Relaxed structures: P63/mmc Nb2AlC(0001) on Fddd TiSi2(001)

9 cells of Nb2AlC(0001) on 4 of TiSi2(001), with [2-1-10] along [110]; the film is strained by +2.9% and +2.2% in the plane and −2.2% along its normal. The learned potential PET-MAD placed the film on the substrate, for up to three pairs of terminations. DFT then relaxed up to 6 Å on each side of the interface, with the rest of the substrate held and the rest of the film rigid, and the same atoms of each slab alone.

The interface (18 Al, 18 C, 36 Nb, 48 Si and 24 Ti atoms), relaxed in r2SCAN+rVV10:
144
Lattice="9.513 0 0 4.7149 8.2623 0 0 0 38.4" pbc="T T F"
Si 2.381 1.488 7.079
Si 7.138 1.488 7.079
Si 4.732 2.642 7.081
Si 9.489 2.642 7.081
Ti 7.11 4.13 7.057
Ti 11.866 4.13 7.057
Si 4.739 5.619 7.079
Si 9.495 5.619 7.079
Si 7.09 6.773 7.081
Si 11.846 6.773 7.081
Ti 9.467 8.261 7.057
Ti 14.224 8.261 7.057
Ti 2.377 -0.001 9.16
Ti 7.134 -0.001 9.16
Si 4.777 1.376 9.187
Si 9.534 1.376 9.187
Si 2.334 2.752 9.186
Si 7.091 2.752 9.186
Ti 4.735 4.131 9.16
Ti 9.491 4.131 9.16
Si 7.135 5.507 9.187
Si 11.891 5.507 9.187
Si 4.692 6.883 9.186
Si 9.448 6.883 9.186
Si 1.158 0.661 11.292
Si 5.915 0.661 11.292
Ti 3.556 2.065 11.295
Ti 8.313 2.065 11.295
Si 5.951 3.47 11.292
Si 10.708 3.47 11.292
Si 3.515 4.792 11.292
Si 8.272 4.792 11.292
Ti 5.913 6.197 11.295
Ti 10.67 6.197 11.295
Si 8.309 7.601 11.292
Si 13.065 7.601 11.292
Si 3.529 0.671 13.399
Si 8.263 0.675 13.393
Ti 5.926 2.071 13.393
Ti 10.672 2.06 13.423
Si 3.546 3.48 13.419
Si 8.354 3.476 13.439
Si 5.906 4.787 13.408
Ti 8.311 6.193 13.415
Ti 13.045 6.198 13.407
Si 5.953 7.582 13.409
Si 10.702 7.592 13.385
Si 10.629 4.784 13.452
Ti 9.508 0.052 15.474
Si 2.411 1.375 15.547
Si 7.149 1.429 15.515
Si 4.71 2.766 15.493
Si 4.751 5.499 15.502
Si 7.063 6.825 15.535
Si 11.822 6.88 15.531
Ti 9.462 8.214 15.467
Si 9.459 2.715 15.605
Ti 2.359 4.123 15.642
Ti 7.116 4.136 15.604
Si 9.515 5.561 15.613
Si 4.767 1.381 17.424
Si 4.67 6.904 17.438
Ti 7.072 0.025 17.633
Ti 6.997 8.226 17.643
Ti 4.692 4.145 17.674
Ti 9.761 4.117 17.653
Si 9.412 1.273 17.764
Si 9.358 7.047 17.796
Si 2.522 2.545 17.891
Si 7.101 2.843 17.87
Si 7.238 5.351 17.919
Si 12.014 5.712 17.854
Nb 4.409 1.424 19.916
Nb 4.392 6.85 19.932
Nb 1.276 1.443 19.996
Nb 7.663 1.396 20.011
Nb 2.802 4.138 20.022
Nb 7.644 6.889 20.03
Nb 10.771 6.859 19.983
Nb 6.05 4.135 20.115
Nb 9.079 4.159 20.153
C 2.87 0.489 21.212
C 6.035 0.488 21.178
C 9.212 0.456 21.205
C 4.423 3.22 21.233
C 6.004 5.997 21.224
C 12.349 5.974 21.249
C 7.588 3.188 21.32
C 10.74 3.233 21.266
C 9.181 5.991 21.272
Nb 2.851 2.308 22.446
Nb 5.997 2.283 22.448
Nb 4.414 5.065 22.435
Nb 5.999 7.829 22.405
Nb 9.177 7.84 22.42
Nb 12.336 7.813 22.41
Nb 9.194 2.286 22.469
Nb 7.583 5.083 22.493
Nb 10.771 5.07 22.459
Al 1.259 1.385 24.648
Al 4.43 1.385 24.648
Al 7.601 1.385 24.648
Al 2.831 4.139 24.648
Al 6.002 4.139 24.648
Al 9.173 4.139 24.648
Al 4.402 6.894 24.648
Al 7.574 6.894 24.648
Al 10.745 6.894 24.648
Nb 2.842 2.304 26.836
Nb 6.013 2.304 26.836
Nb 9.184 2.304 26.836
Nb 4.413 5.058 26.836
Nb 7.584 5.058 26.836
Nb 10.755 5.058 26.836
Nb 5.985 7.812 26.836
Nb 9.156 7.812 26.836
Nb 12.327 7.812 26.836
C 2.851 0.469 28.046
C 6.022 0.469 28.046
C 9.193 0.469 28.046
C 4.423 3.223 28.046
C 7.594 3.223 28.046
C 10.765 3.223 28.046
C 5.994 5.977 28.046
C 9.165 5.977 28.046
C 12.336 5.977 28.046
Nb 1.261 1.385 29.256
Nb 4.432 1.385 29.256
Nb 7.603 1.385 29.256
Nb 2.833 4.139 29.256
Nb 6.004 4.139 29.256
Nb 9.175 4.139 29.256
Nb 4.404 6.893 29.256
Nb 7.575 6.893 29.256
Nb 10.746 6.893 29.256
Al 2.853 2.304 31.425
Al 6.024 2.304 31.425
Al 9.195 2.304 31.425
Al 4.425 5.058 31.425
Al 7.596 5.058 31.425
Al 10.767 5.058 31.425
Al 5.997 7.812 31.425
Al 9.168 7.812 31.425
Al 12.339 7.812 31.425

The strained slab of P63/mmc Nb2AlC(0001) alone (18 Al, 18 C and 36 Nb atoms), relaxed in r2SCAN+rVV10:
72
Lattice="9.513 0 0 4.7149 8.2623 0 0 0 25.6" pbc="T T F"
Nb 1.244 1.389 7.109
Nb 4.415 1.389 7.109
Nb 7.586 1.389 7.109
Nb 2.815 4.143 7.109
Nb 5.986 4.143 7.109
Nb 9.157 4.143 7.109
Nb 4.387 6.897 7.109
Nb 7.558 6.897 7.109
Nb 10.729 6.897 7.109
C 2.837 0.473 8.22
C 6.008 0.473 8.22
C 9.179 0.473 8.22
C 4.409 3.227 8.22
C 7.58 3.227 8.22
C 10.751 3.227 8.22
C 5.98 5.981 8.22
C 9.151 5.981 8.22
C 12.322 5.981 8.22
Nb 2.827 2.309 9.453
Nb 5.998 2.309 9.453
Nb 9.169 2.309 9.453
Nb 4.399 5.063 9.453
Nb 7.57 5.063 9.453
Nb 10.741 5.063 9.453
Nb 5.971 7.817 9.453
Nb 9.141 7.817 9.453
Nb 12.312 7.817 9.453
Al 1.239 1.386 11.681
Al 4.41 1.386 11.681
Al 7.58 1.386 11.681
Al 2.81 4.14 11.681
Al 5.981 4.14 11.681
Al 9.152 4.14 11.681
Al 4.382 6.894 11.681
Al 7.553 6.894 11.681
Al 10.724 6.894 11.681
Nb 2.821 2.305 13.869
Nb 5.992 2.305 13.869
Nb 9.163 2.305 13.869
Nb 4.393 5.059 13.869
Nb 7.564 5.059 13.869
Nb 10.735 5.059 13.869
Nb 5.964 7.813 13.869
Nb 9.135 7.813 13.869
Nb 12.306 7.813 13.869
C 2.83 0.47 15.079
C 6.001 0.47 15.079
C 9.172 0.47 15.079
C 4.402 3.224 15.079
C 7.573 3.224 15.079
C 10.744 3.224 15.079
C 5.974 5.978 15.079
C 9.145 5.978 15.079
C 12.316 5.978 15.079
Nb 1.24 1.386 16.288
Nb 4.411 1.386 16.288
Nb 7.582 1.386 16.288
Nb 2.812 4.14 16.288
Nb 5.983 4.14 16.288
Nb 9.154 4.14 16.288
Nb 4.384 6.894 16.288
Nb 7.555 6.894 16.288
Nb 10.726 6.894 16.288
Al 2.833 2.304 18.458
Al 6.004 2.304 18.458
Al 9.175 2.304 18.458
Al 4.404 5.059 18.458
Al 7.575 5.059 18.458
Al 10.746 5.059 18.458
Al 5.976 7.813 18.458
Al 9.147 7.813 18.458
Al 12.318 7.813 18.458
